Relaxed crystal structures

Hf7TiO16 (P-1), relaxed in HSE06:
{"group": "P-1", "cell": {"a": 8.404, "b": 8.486, "c": 9.428, "alpha": 110.97, "beta": 107.58, "gamma": 105.18}, "sites": [["Hf", "2i", 0.1211, 0.3688, 0.0365], ["Hf", "2i", 0.1242, 0.8674, 0.5361], ["Hf", "2i", 0.1642, 0.1598, 0.2836], ["Hf", "2i", 0.3311, 0.8401, 0.214], ["Hf", "2i", 0.3344, 0.3452, 0.7205], ["Hf", "2i", 0.3733, 0.1284, 0.9656], ["Hf", "2i", 0.3737, 0.632, 0.4673], ["Ti", "2i", 0.1729, 0.6513, 0.7775], ["O", "2i", 0.0878, 0.8808, 0.1445], ["O", "2i", 0.0895, 0.3909, 0.6467], ["O", "2i", 0.0979, 0.3953, 0.2649], ["O", "2i", 0.1118, 0.903, 0.7654], ["O", "2i", 0.1335, 0.1015, 0.492], ["O", "2i", 0.1341, 0.596, 0.9863], ["O", "2i", 0.2341, 0.6949, 0.6169], ["O", "2i", 0.2397, 0.2013, 0.1119], ["O", "2i", 0.2611, 0.8023, 0.3943], ["O", "2i", 0.2661, 0.3071, 0.8965], ["O", "2i", 0.3604, 0.8957, 0.0057], ["O", "2i", 0.3665, 0.4045, 0.5141], ["O", "2i", 0.3902, 0.1016, 0.7359], ["O", "2i", 0.3891, 0.6021, 0.2379], ["O", "2i", 0.4044, 0.6222, 0.8559], ["O", "2i", 0.4133, 0.1214, 0.3568]]}
